Relaxed surfaces of GeSi7 (P63mc)

Miller indices refer to the conventional cell with roughly a = 7.7 Å, c = 6.4 Å. A slab's termination, or an adsorbate's site, needn't be the most stable one. Unless it was free, the lattice is the bulk crystal's, which may come from another functional.

A (10-10) slab (4 Ge and 28 Si atoms), relaxed in r2SCAN:
32
Lattice="6.3687 0 0 0 7.6991 0 0 0 25.0127" pbc="T T F"
Si 5.619 0 6.806
Si 3.182 3.85 6.868
Ge 3.409 0 7.423
Si 5.345 3.85 7.455
Si 0.004 1.857 8.031
Si 2.357 2.013 8.049
Si 2.357 5.686 8.049
Si 0.004 5.843 8.031
Si 3.187 1.925 10.277
Si 5.553 1.949 10.261
Si 3.187 5.774 10.277
Si 5.553 5.75 10.261
Ge 0.006 0 11.397
Si 2.416 0 11.399
Si 0 3.85 11.381
Si 2.366 3.85 11.366
Si 3.184 0 13.632
Si 5.551 0 13.647
Ge 3.19 3.85 13.615
Si 5.6 3.85 13.613
Si 0.003 1.924 14.735
Si 0.003 5.775 14.735
Si 2.369 1.9 14.751
Si 2.369 5.799 14.751
Si 5.541 1.836 16.964
Si 3.189 1.993 16.982
Si 3.189 5.706 16.982
Si 5.541 5.863 16.964
Si 2.161 0 17.558
Ge 0.225 3.85 17.59
Si 6.366 0 18.145
Si 2.435 3.85 18.207

A (10-10) slab (4 Ge and 28 Si atoms), relaxed in r2SCAN:
32
Lattice="6.3687 0 0 0 7.6991 0 0 0 25.0378" pbc="T T F"
Si 3.157 1.926 6.88
Si 3.157 5.773 6.88
Si 5.315 1.902 7.42
Si 5.315 5.797 7.42
Si 2.445 0 7.999
Ge 0.098 3.85 8.037
Si 2.498 3.85 8.037
Si 0.084 0 8.058
Ge 3.204 0 10.281
Si 5.613 0 10.31
Si 3.209 3.85 10.295
Si 5.574 3.85 10.324
Si 0.031 1.932 11.412
Si 2.4 1.948 11.416
Si 0.031 5.767 11.412
Si 2.4 5.751 11.416
Si 3.216 1.932 13.625
Si 5.585 1.948 13.622
Si 3.216 5.767 13.625
Si 5.585 5.751 13.622
Si 2.429 0 14.728
Si 0.024 3.85 14.743
Si 2.39 3.85 14.713
Ge 0.02 0 14.756
Si 3.268 0 16.979
Si 5.63 0 17.038
Ge 3.282 3.85 17.001
Si 5.682 3.85 17
Si 2.13 1.902 17.618
Si 2.13 5.797 17.618
Si 6.342 1.926 18.157
Si 6.342 5.773 18.157

A (20-21) slab (8 Ge and 56 Si atoms), relaxed in r2SCAN with the first 32 atoms held:
64
Lattice="7.6991 0 0 3.8496 14.377 0 0 0 24.3807" pbc="T T F"
Ge 3.85 4.614 9.911
Si 7.699 4.614 9.904
Si 5.78 11.798 9.912
Si 9.618 11.798 9.912
Si 3.85 0.756 10.407
Ge 7.699 0.762 10.403
Si 5.78 7.949 10.399
Si 9.618 7.949 10.399
Si 7.699 6.723 10.987
Si 3.85 6.751 11.03
Si 5.796 13.894 11.02
Si 9.602 13.894 11.02
Si 3.85 2.848 11.523
Si 7.699 2.899 11.522
Si 5.796 10.054 11.49
Si 9.602 10.054 11.49
Si 1.93 3.063 12.866
Si 5.769 3.063 12.866
Ge 3.85 10.257 12.865
Si 7.699 10.256 12.857
Si 3.85 6.398 13.361
Ge 7.699 6.405 13.357
Si 5.78 13.591 13.352
Si 9.618 13.591 13.352
Si 7.699 12.366 13.94
Si 1.946 5.16 13.974
Si 5.753 5.16 13.974
Si 3.85 12.393 13.983
Si 1.946 1.319 14.444
Si 5.753 1.319 14.444
Si 3.85 8.491 14.477
Si 7.699 8.541 14.475
Ge 7.007 13.369 6.877
Ge 3.792 9.483 7.014
Si 5.672 2.256 7.129
Si 8.89 6.215 7.074
Si 6.675 6.206 7.649
Si 4.741 13.408 7.662
Si 7.579 1.115 7.939
Si 3.827 1.046 8.048
Si 1.871 2.269 7.959
Si 9.624 8.246 8.035
Si 5.686 8.288 8.006
Si 7.669 9.462 8.036
Si 5.799 4.226 8.511
Si 1.89 4.485 8.537
Si 3.846 11.453 8.551
Si 7.686 11.693 8.557
Si 3.835 1.441 15.803
Si 5.761 8.626 15.815
Si 9.631 8.894 15.848
Ge 7.69 1.715 15.852
Si 5.763 4.895 16.338
Si 3.815 3.666 16.366
Si 1.833 4.84 16.37
Si 5.748 10.841 16.387
Si 3.773 12.014 16.376
Ge 7.746 12.074 16.367
Si 2.824 6.924 16.704
Si 4.765 14.091 16.74
Si 7.632 3.73 17.264
Si 5.041 6.924 17.314
Si 9.623 10.835 17.291
Si 6.978 14.146 17.348

A (30-31) slab (10 Ge and 70 Si atoms), relaxed in r2SCAN with the first 32 atoms held:
80
Lattice="7.6991 0 0 3.8496 20.2361 0 0 0 24.1376" pbc="T T F"
Si 1.93 0.444 10.093
Si 5.769 0.444 10.093
Ge 3.85 17.31 10.098
Si 7.699 17.308 10.09
Si 1.946 2.686 10.866
Si 5.753 2.686 10.866
Si 3.85 19.587 10.892
Si 7.699 19.553 10.854
Si 5.769 10.194 11.149
Si 9.63 10.194 11.149
Ge 7.699 13.571 11.147
Si 3.85 13.565 11.152
Si 5.753 12.429 11.939
Si 9.646 12.429 11.939
Si 7.699 15.848 11.942
Si 3.85 15.798 11.951
Si 3.85 3.085 12.189
Ge 7.699 3.087 12.196
Si 1.93 6.457 12.192
Si 5.769 6.457 12.192
Si 3.85 5.33 12.952
Si 7.699 5.364 12.991
Si 1.946 8.699 12.964
Si 5.753 8.699 12.964
Si 5.769 16.207 13.247
Si 9.63 16.207 13.247
Ge 7.699 19.584 13.245
Si 3.85 19.578 13.25
Si 3.85 1.625 14.04
Si 7.699 1.575 14.049
Si 5.753 18.442 14.037
Si 9.646 18.442 14.037
Ge 7.765 1.49 6.753
Si 6.52 18.471 7.043
Si 3.867 1.712 7.559
Si 3.841 3.95 7.605
Si 8.735 18.548 7.581
Si 1.985 0.38 7.725
Si 5.802 0.453 7.697
Si 9.725 14.551 7.74
Ge 4.511 11.242 7.911
Si 7.702 3.357 8.156
Si 5.804 14.695 8.482
Ge 7.676 7.566 8.624
Si 6.779 11.454 8.693
Si 7.789 13.558 8.655
Si 3.87 13.455 8.775
Si 9.598 16.726 8.771
Si 5.808 16.978 8.751
Si 1.988 4.204 9.033
Si 5.7 4.189 9.029
Si 3.847 7.483 9.571
Si 1.793 6.434 9.798
Si 5.894 6.413 9.799
Si 3.865 9.791 9.845
Si 7.706 9.682 9.859
Ge 7.696 9.092 14.308
Si 3.841 9.262 14.264
Si 5.649 12.466 14.343
Si 9.721 12.478 14.313
Si 7.682 11.421 14.63
Si 5.701 14.704 15.083
Si 9.724 14.714 15.097
Si 1.899 2.065 15.341
Si 5.783 2.065 15.334
Ge 3.97 5.282 15.415
Si 7.444 5.421 15.392
Si 3.826 11.364 15.352
Si 4.78 7.512 15.463
Si 1.807 4.393 15.704
Ge 7.704 15.533 16.027
Si 6.989 7.617 16.126
Si 9.623 18.411 16.439
Si 5.725 18.555 16.405
Si 6.679 0.3 16.538
Si 5.8 4.129 16.453
Si 3.875 14.94 16.522
Si 3.867 17.172 16.592
Si 1.194 0.491 17.027
Si 7.641 17.473 17.261

A (21-30) slab (10 Ge and 70 Si atoms), relaxed in r2SCAN with the first 28 atoms held:
80
Lattice="6.3687 0 0 0 20.37 0 0 0 26.4934" pbc="T T F"
Si 2.37 3.613 11.149
Si 6.368 3.631 11.145
Si 2.37 13.831 11.12
Si 6.368 13.825 11.138
Si 5.555 9.449 12.008
Si 3.184 9.455 11.99
Si 3.184 19.649 11.983
Si 5.555 19.667 11.979
Si 2.37 7.291 12.423
Si 6.368 7.279 12.409
Ge 0.003 17.46 12.404
Si 2.415 17.46 12.404
Si 3.184 2.906 13.239
Si 5.555 2.894 13.225
Ge 3.187 13.095 13.244
Si 5.599 13.095 13.244
Si 2.37 0.736 13.641
Si 6.368 0.73 13.658
Si 2.37 10.888 13.669
Si 6.368 10.906 13.665
Si 3.184 6.554 14.503
Si 5.555 6.572 14.5
Si 3.184 16.73 14.51
Si 5.555 16.724 14.528
Ge 0.003 4.365 14.924
Si 2.415 4.365 14.924
Si 2.37 14.566 14.943
Si 6.368 14.554 14.929
Si 3.217 15.339 6.841
Si 0.039 13.064 7.361
Ge 6.256 3.908 7.521
Si 5.372 15.098 7.503
Si 2.211 13.515 7.807
Si 2.169 4.02 8.065
Si 3.221 8.522 8.111
Si 5.619 19.019 8.146
Si 5.391 8.279 8.544
Si 0.065 6.174 8.605
Si 2.394 6.356 8.618
Si 2.371 16.687 8.576
Si 0.025 16.858 8.596
Ge 3.395 18.829 8.624
Si 3.23 2.33 9.381
Si 5.586 2.362 9.364
Si 5.585 12.325 9.44
Si 3.22 12.259 9.475
Si 6.329 0.126 9.831
Si 2.446 10.026 9.809
Ge 0.034 10.06 9.818
Si 2.333 0.168 9.867
Si 3.188 16.011 10.702
Si 5.555 15.99 10.665
Ge 3.21 5.802 10.786
Si 5.61 5.807 10.772
Ge 3.204 20.368 15.7
Si 5.599 20.362 15.718
Si 5.535 10.212 15.776
Si 3.171 10.283 15.81
Si 0.014 18.204 16.123
Si 2.374 18.18 16.128
Si 6.35 8.026 16.207
Si 2.342 8.091 16.16
Si 3.15 3.507 17.089
Si 5.515 3.458 17.104
Ge 0.188 11.943 17.063
Si 3.193 13.994 17.098
Si 5.557 14.103 17.136
Si 0.046 1.286 17.507
Si 2.401 1.264 17.538
Si 2.418 11.787 17.482
Ge 3.377 6.846 17.882
Si 0.196 5.215 18.177
Si 5.598 7.294 18.322
Si 2.185 15.75 18.34
Si 5.58 17.676 18.255
Si 3.253 17.84 18.284
Si 2.353 4.938 18.792
Si 0.02 15.534 18.849
Si 5.378 19.99 18.846
Si 3.153 20.075 19.213
